Relaxed structures: Sr2CaPt7Al2

In Sr2CaPt7Al2, one Al atom in 6 was replaced by Zn or Ge. All runs used one cell of 36 atoms, in which the atoms and the lattice relaxed.

Sr2CaPt7Al2 (C2/m), relaxed in r2SCAN:
{"group": "C2/m", "cell": {"a": 9.682, "b": 5.592, "c": 8.985, "beta": 111.04}, "sites": [["Al", "4i", 0.1674, 0.5, 0.0012], ["Ca", "2a", 0, 0, 0], ["Pt", "2d", 0, 0.5, 0.5], ["Pt", "4i", 0.0748, 0.5, 0.2267], ["Pt", "8j", 0.1741, 0.2512, 0.7732], ["Sr", "4i", 0.1402, 0, 0.4206]]}

Sr2CaPt7Al2 (C2/m), relaxed in PBEsol:
{"group": "C2/m", "cell": {"a": 9.608, "b": 5.548, "c": 8.941, "beta": 110.99}, "sites": [["Al", "4i", 0.167, 0.5, 0.0003], ["Ca", "2a", 0, 0, 0], ["Pt", "2d", 0, 0.5, 0.5], ["Pt", "4i", 0.0761, 0.5, 0.2294], ["Pt", "8j", 0.1735, 0.2506, 0.7706], ["Sr", "4i", 0.1402, 0, 0.4209]]}

Sr2CaPt7Al2 (C2/m), relaxed in HSE06:
{"group": "C2/m", "cell": {"a": 9.698, "b": 5.603, "c": 8.964, "beta": 111.09}, "sites": [["Al", "4i", 0.1675, 0.5, 0.0011], ["Ca", "2a", 0, 0, 0], ["Pt", "2d", 0, 0.5, 0.5], ["Pt", "4i", 0.0745, 0.5, 0.2257], ["Pt", "8j", 0.1744, 0.251, 0.774], ["Sr", "4i", 0.1401, 0, 0.4202]]}

Zn substituting for Al in Sr2CaPt7Al2 (C2/m), 1 in 6, relaxed in r2SCAN:
36
Lattice="-2.7907 -1.6112 -8.4013 -0.0026 9.6726 -0.0001 8.3754 -4.8385 -0.0001" pbc="T T T"
Ca 2.791 -1.572 -8.399
Al 0.009 0.005 -8.392
Al 5.571 0.002 -8.395
Ca 0.034 3.203 -8.399
Al 2.787 4.823 -8.395
Pt 4.192 -4.029 -6.504
Pt 0.001 -1.618 -6.503
Pt 5.584 -1.621 -6.5
Pt -1.401 0.81 -6.503
Pt 4.187 0.805 -6.453
Pt 2.79 3.224 -6.453
Pt -1.393 5.645 -6.504
Pt 1.388 5.646 -6.5
Pt 1.397 0.807 -6.449
Sr 2.792 -1.616 -4.866
Sr -0.004 3.226 -4.866
Sr 5.586 3.225 -4.884
Pt 5.581 -3.224 -4.203
Pt 2.794 1.613 -4.189
Pt -0.001 6.445 -4.203
Sr 0.004 0.002 -3.537
Sr 5.582 -0.003 -3.533
Sr 2.788 4.835 -3.533
Pt 4.195 -2.423 -1.903
Pt 6.973 -2.424 -1.902
Pt 2.79 0.006 -1.898
Pt 1.4 2.413 -1.898
Pt 4.186 2.417 -1.939
Pt 6.979 2.417 -1.944
Pt -0.001 4.845 -1.903
Pt 5.582 4.836 -1.944
Pt 1.388 7.251 -1.902
Al 2.794 -1.615 -0.011
Al -0.001 3.227 -0.011
Zn 5.585 3.224 0
Ca 8.339 4.814 -0.011

Zn substituting for Al in Sr2CaPt7Al2 (C2/m), 1 in 6, relaxed in PBEsol:
36
Lattice="-2.7698 -1.5992 -8.3634 -0.0007 9.5966 -0.0001 8.3106 -4.7989 -0.0001" pbc="T T T"
Ca 2.769 -1.558 -8.361
Al 0.009 0.005 -8.361
Zn 2.773 1.601 -8.36
Ca 0.035 3.178 -8.361
Pt 4.156 -3.998 -6.452
Pt 0.001 -1.602 -6.451
Pt -1.387 0.802 -6.451
Pt -1.384 5.599 -6.452
Pt 5.541 -1.603 -6.448
Pt 1.385 0.8 -6.404
Pt 4.157 0.798 -6.407
Pt 2.769 3.201 -6.407
Pt 1.382 5.6 -6.448
Sr 5.543 3.2 -4.859
Sr 2.77 -1.602 -4.842
Sr -0.002 3.2 -4.842
Pt 5.538 -3.2 -4.184
Pt 2.774 1.601 -4.171
Pt -0.002 6.396 -4.184
Sr 0.004 0.002 -3.522
Sr 5.539 -0.003 -3.519
Sr 2.767 4.798 -3.519
Pt 6.923 2.401 -1.954
Pt 5.54 4.795 -1.954
Pt 4.159 -2.402 -1.916
Pt 6.922 -2.402 -1.915
Pt 2.77 0.003 -1.911
Pt 1.388 2.397 -1.911
Pt 4.157 2.4 -1.948
Pt -0.001 4.803 -1.916
Pt 1.381 7.196 -1.915
Al 2.772 -1.602 -0.003
Al 8.298 1.603 -0.001
Al -0.001 3.202 -0.003
Ca 8.275 4.778 -0.009
Al 5.538 6.385 -0.001

Zn substituting for Al in Sr2CaPt7Al2 (C2/m), 1 in 6, relaxed in HSE06:
36
Lattice="-2.7956 -1.6141 -8.3831 -0.003 9.6909 -0.0003 8.3911 -4.8481 -0.0003" pbc="T T T"
Ca 2.795 -1.586 -8.381
Al 0.02 0.011 -8.375
Al 5.569 0.01 -8.379
Zn 2.802 1.618 -8.379
Ca 0.024 3.214 -8.381
Al 2.793 4.818 -8.379
Pt 4.199 -4.036 -6.502
Pt 0.001 -1.622 -6.5
Pt 5.594 -1.623 -6.498
Pt -1.404 0.812 -6.5
Pt -1.395 5.655 -6.502
Pt 1.392 5.656 -6.498
Pt 1.396 0.806 -6.43
Pt 4.199 0.804 -6.431
Pt 2.796 3.234 -6.431
Sr 2.797 -1.621 -4.86
Sr -0.005 3.233 -4.86
Sr 5.597 3.232 -4.88
Pt 5.592 -3.227 -4.198
Pt 2.797 1.615 -4.176
Pt 0.001 6.456 -4.198
Sr 0.004 0.002 -3.525
Sr 5.591 -0.002 -3.52
Sr 2.794 4.843 -3.52
Pt 4.203 -2.428 -1.891
Pt 6.986 -2.428 -1.89
Pt 2.794 0.005 -1.884
Pt 1.402 2.417 -1.884
Pt 4.192 2.42 -1.931
Pt 6.994 2.42 -1.941
Pt 5.593 4.847 -1.941
Pt -0.001 4.854 -1.891
Pt 1.39 7.264 -1.89
Al 2.8 -1.618 -0.011
Al -0.001 3.234 -0.011
Ca 8.365 4.83 -0.012

Ge substituting for Al in Sr2CaPt7Al2 (C2/m), 1 in 6, relaxed in r2SCAN:
36
Lattice="-2.7968 -1.6147 -8.3874 0.0001 9.6908 -0.0005 8.3926 -4.8453 -0.0005" pbc="T T T"
Al 2.799 -4.775 -8.372
Ca 2.802 -1.572 -8.387
Al -0.061 -0.035 -8.376
Ca 0.04 3.213 -8.387
Ca 5.553 3.206 -8.376
Al -2.736 4.811 -8.372
Pt 4.206 -4.025 -6.476
Pt -0.003 -1.625 -6.47
Pt 5.603 -1.625 -6.468
Pt -1.408 0.81 -6.47
Pt 1.389 0.802 -6.509
Pt 4.203 0.803 -6.522
Pt 2.797 3.238 -6.522
Pt -1.382 5.655 -6.476
Pt 1.394 5.665 -6.468
Sr 2.797 -1.596 -4.864
Sr 0.016 3.22 -4.864
Sr 5.582 3.223 -4.842
Pt 5.589 -3.254 -4.183
Pt 2.825 1.631 -4.205
Pt -0.023 6.467 -4.183
Sr -0.003 -0.002 -3.533
Sr 5.596 0.001 -3.537
Sr 2.798 4.846 -3.537
Pt 4.206 -2.407 -1.902
Pt 6.989 -2.406 -1.906
Pt 2.776 -0.001 -1.913
Pt 1.387 2.404 -1.913
Pt 4.159 2.401 -1.896
Pt 7.027 2.405 -1.89
Pt 0.019 4.846 -1.902
Pt 5.596 4.883 -1.89
Pt 1.411 7.255 -1.906
Ge 5.585 3.224 -0.051
Al 2.801 -1.608 -0.003
Al 0.008 3.229 -0.003

Ge substituting for Al in Sr2CaPt7Al2 (C2/m), 1 in 6, relaxed in PBEsol:
36
Lattice="-2.7757 -1.6026 -8.3489 0 9.6164 -0.0002 8.3281 -4.8082 -0.0002" pbc="T T T"
Al 2.777 -4.743 -8.341
Al 0.003 -3.199 -8.345
Ca 2.78 -1.564 -8.348
Al -0.055 -0.032 -8.345
Al -2.769 1.602 -8.345
Ca 0.035 3.19 -8.348
Ca 5.514 3.184 -8.336
Al -2.719 4.776 -8.341
Pt 1.378 0.795 -6.458
Pt 4.172 0.797 -6.47
Pt 2.776 3.215 -6.47
Pt 4.17 -3.998 -6.424
Pt -0.003 -1.608 -6.42
Pt 5.559 -1.609 -6.418
Pt -1.394 0.802 -6.42
Pt -1.377 5.61 -6.424
Pt 1.386 5.619 -6.418
Sr 2.776 -1.586 -4.839
Sr 0.014 3.197 -4.839
Sr 5.54 3.198 -4.819
Pt 5.548 -3.225 -4.164
Pt 2.796 1.614 -4.185
Pt -0.019 6.417 -4.164
Sr -0.003 -0.002 -3.517
Sr 5.552 0.001 -3.521
Sr 2.777 4.808 -3.521
Pt 4.169 -2.391 -1.915
Pt 6.938 -2.39 -1.918
Pt 2.76 -0.002 -1.924
Pt 1.378 2.391 -1.924
Pt 4.134 2.387 -1.908
Pt 6.965 2.39 -1.901
Pt 0.013 4.806 -1.915
Pt 5.552 4.837 -1.901
Pt 1.399 7.204 -1.918
Ge 5.543 3.2 -0.038

Ge substituting for Al in Sr2CaPt7Al2 (C2/m), 1 in 6, relaxed in HSE06:
36
Lattice="-2.7995 -1.6163 -8.3654 -0.0006 9.7068 -0.0015 8.4061 -4.8539 -0.0015" pbc="T T T"
Al 2.804 -4.788 -8.351
Ca 2.809 -1.582 -8.365
Al -0.055 -0.032 -8.357
Ca 0.035 3.223 -8.365
Ca 5.569 3.215 -8.355
Al -2.744 4.822 -8.351
Pt 4.213 -4.03 -6.467
Pt -0.003 -1.626 -6.459
Pt 5.615 -1.627 -6.459
Pt -1.409 0.81 -6.459
Pt 1.392 0.803 -6.503
Pt 4.211 0.806 -6.518
Pt 2.803 3.244 -6.518
Pt -1.383 5.664 -6.467
Pt 1.398 5.676 -6.459
Sr 2.802 -1.597 -4.855
Sr 0.018 3.225 -4.855
Sr 5.591 3.228 -4.834
Pt 5.598 -3.26 -4.172
Pt 2.833 1.635 -4.196
Pt -0.024 6.478 -4.172
Sr -0.002 -0.001 -3.52
Sr 5.606 0 -3.525
Sr 2.803 4.855 -3.525
Pt 4.213 -2.412 -1.89
Pt 7 -2.41 -1.893
Pt 2.78 -0.001 -1.902
Pt 1.389 2.408 -1.902
Pt 4.164 2.404 -1.885
Pt 7.038 2.41 -1.879
Pt 0.018 4.854 -1.89
Pt 5.606 4.89 -1.879
Pt 1.413 7.267 -1.893
Ge 5.59 3.228 -0.053
Al 2.807 -1.608 -0.002
Al 0.011 3.235 -0.002
